Relaxed surfaces of TeSr3C4 (Immm)

Miller indices refer to the conventional cell with roughly a = 4.3 Å, b = 13.0 Å, c = 6.7 Å. A slab's termination, or an adsorbate's site, needn't be the most stable one. Unless it was free, the lattice is the bulk crystal's, which may come from another functional.

A (130) slab (16 C, 12 Sr and 4 Te atoms), relaxed in r2SCAN with the first 16 atoms held:
32
Lattice="6.752 0 0 -3.376 9.1665 0 0 0 24.9229" pbc="T T F"
Sr 3.376 8.952 10.755
Te 0 3.022 10.934
Sr 3.376 3.022 10.934
C 2.749 6.03 10.887
C 4.003 6.03 10.887
C 2.749 0.013 10.98
C 4.003 0.013 10.98
Sr 0 6.258 11.112
Sr 3.376 5.93 13.811
C 2.749 3.009 13.943
C 4.003 3.009 13.943
Te 0 0 13.989
Sr 3.376 0 13.989
C -0.627 6.158 14.035
C 0.627 6.158 14.035
Sr 0 3.236 14.168
Te 0 6.075 7.605
Sr 0 2.79 7.781
C -2.748 9.052 7.942
C 2.748 9.052 7.942
C 2.748 3 8.027
C 4.004 3 8.027
Sr 3.376 5.994 8.001
Sr 3.376 0.126 8.101
Sr 3.376 2.895 16.822
C 2.748 0.022 16.896
C 4.004 0.022 16.896
Sr 0 6.194 16.922
C -0.628 3.136 16.981
C 0.628 3.136 16.981
Sr 0 0.232 17.142
Te 3.376 6.113 17.318

A (001) slab (16 C, 12 Sr and 4 Te atoms), relaxed in r2SCAN:
32
Lattice="4.297 0 0 0 13.0353 0 0 0 26.7824" pbc="T T F"
C 0 4.734 7.873
C 0 8.301 7.873
Te 0 0 8.162
Sr 2.149 6.518 8.265
Sr 2.149 2.384 8.438
Sr 2.149 10.651 8.438
C 0 4.111 8.962
C 0 8.925 8.962
C 2.149 2 11.098
C 2.149 11.035 11.098
Sr 0 0 11.612
Sr 0 4.071 11.713
Te 2.149 6.518 11.682
Sr 0 8.964 11.713
C 2.149 2.148 12.342
C 2.149 10.887 12.342
C 0 4.369 14.44
C 0 8.666 14.44
Te 0 0 15.1
Sr 2.149 2.447 15.069
Sr 2.149 10.589 15.069
Sr 2.149 6.518 15.171
C 0 4.518 15.685
C 0 8.518 15.685
C 2.149 2.407 17.821
C 2.149 10.628 17.821
Sr 0 4.134 18.344
Sr 0 8.902 18.344
Sr 0 0 18.518
Te 2.149 6.518 18.621
C 2.149 1.784 18.91
C 2.149 11.252 18.91

A (010) slab (16 C, 12 Sr and 4 Te atoms), relaxed in r2SCAN with the first 12 atoms held:
32
Lattice="6.752 0 0 0 8.594 0 0 0 28.4353" pbc="T T F"
C 0.627 0 12.111
C 6.125 0 12.111
C 0.627 4.297 12.111
C 6.125 4.297 12.111
Sr 0 2.149 14.218
Te 3.376 2.149 14.218
Sr 0 6.446 14.218
Te 3.376 6.446 14.218
C 0.627 0 16.324
C 6.125 0 16.324
C 0.627 4.297 16.324
C 6.125 4.297 16.324
Te 0 0 7.584
Sr 3.376 0 8.028
C 2.749 2.054 9.911
C 4.003 2.054 9.911
C 2.749 6.54 9.911
C 4.003 6.54 9.911
Sr 0 2.035 10.142
Sr 0 6.559 10.142
Sr 3.376 4.297 11.709
Sr 3.376 0 11.88
Sr 3.376 0 16.555
Sr 3.376 4.297 16.726
Sr 0 2.035 18.294
Sr 0 6.559 18.294
C 2.749 2.054 18.524
C 4.003 2.054 18.524
C 2.749 6.54 18.524
C 4.003 6.54 18.524
Sr 3.376 0 20.407
Te 0 0 20.852
